Relaxed point defects in Sc2SiTe (R-3m)

Each is one defect in a periodic cell, named by the atoms that it adds and removes. Nearby atoms may have rearranged, and its site needn't be the most stable one. Unless it was free, the lattice is the bulk crystal's, which may come from another functional.

One interstitial H atom (HSc16Si8Te8), relaxed in r2SCAN with the lattice free:
33
Lattice="7.9834 -0.012 0.0067 -11.9647 -6.9078 -0.0134 -8.0016 4.6227 -13.42" pbc="T T T"
Sc -13.951 -1.122 -11.99
Sc -9.963 -1.136 -11.994
Sc -7.964 2.324 -11.984
Sc -3.978 2.32 -11.98
Te -17.936 -3.427 -10.082
Te -13.946 -3.435 -10.088
Te -11.953 0.025 -10.076
Te -7.988 0.005 -10.082
Sc -11.947 -2.281 -8.183
Sc -7.96 -2.281 -8.162
Sc -6.013 1.145 -8.227
Sc -1.971 1.16 -8.155
H -14.732 -3.889 -7.209
Si -11.931 -4.589 -6.725
Si -9.95 -1.128 -6.726
Si -5.955 -1.125 -6.719
Si 3.909 2.253 -6.666
Sc -5.952 -3.441 -5.263
Sc 0.034 0.015 -5.262
Sc -9.988 -3.381 -5.24
Sc -3.937 -0.046 -5.234
Te -13.932 -5.739 -3.372
Te -9.932 -5.739 -3.386
Te -7.951 -2.283 -3.366
Te -3.979 -2.302 -3.336
Sc -7.949 -4.594 -1.46
Sc -3.95 -4.609 -1.452
Sc -1.963 -1.138 -1.452
Sc 2.02 -1.135 -1.445
Si -11.941 -6.899 -0.015
Si -7.944 -6.901 -0.016
Si -5.952 -3.441 -0.016
Si -1.961 -3.448 -0.009

One Te vacancy (Sc24Si12Te11), relaxed in r2SCAN:
47
Lattice="-7.9877 2.3059 -6.7074 -1.9969 -8.0705 -6.7074 9.9847 -21.9057 13.4148" pbc="T T T"
Te -7.983 -6.926 -10.061
Sc -5.98 -12.673 -8.162
Sc -5.994 -5.762 -8.162
Si -3.985 -11.473 -6.745
Si -5.938 -8.091 -6.745
Si -4.047 -4.591 -6.669
Si -5.999 -1.209 -6.669
Sc -4.002 -13.701 -5.376
Sc -1.998 -10.372 -5.253
Sc -3.99 -6.921 -5.253
Sc -6.043 -3.489 -5.21
Te -2.022 -19.556 -3.354
Te -2.002 -5.757 -3.354
Te -3.994 -2.306 -3.354
Te -2.051 -12.742 -3.338
Te -3.978 -9.215 -3.343
Sc 0.014 -11.524 -1.455
Sc 0.001 -4.616 -1.455
Sc -1.945 -1.123 -1.498
Sc -0.017 -18.452 -1.448
Sc -2 -8.072 -1.422
Sc -1.876 -14.918 -1.326
Si -0.057 -20.786 -0.034
Si 2.007 -17.299 0.021
Si 0.057 -13.802 0.034
Si -1.996 -10.365 0.021
Si -0.016 -6.927 0.025
Sc 1.876 -19.67 1.326
Sc 0.112 -9.298 1.332
Sc 2 -26.516 1.422
Sc 0.017 -16.136 1.448
Sc -0.014 -23.064 1.455
Sc 2.041 -12.657 1.467
Te 3.978 -25.373 3.343
Te 2.051 -21.846 3.338
Te 2.022 -15.032 3.354
Te 1.918 -8.087 3.369
Sc 5.947 -24.237 5.241
Sc 3.981 -13.848 5.26
Sc 4.002 -20.887 5.376
Sc 1.885 -17.22 5.376
Si 2.013 -19.591 6.683
Si 5.981 -19.595 6.687
Si 3.993 -16.152 6.687
Sc 5.98 -21.915 8.162
Sc 6.003 -14.976 8.155
Te 8.067 -20.736 10.045
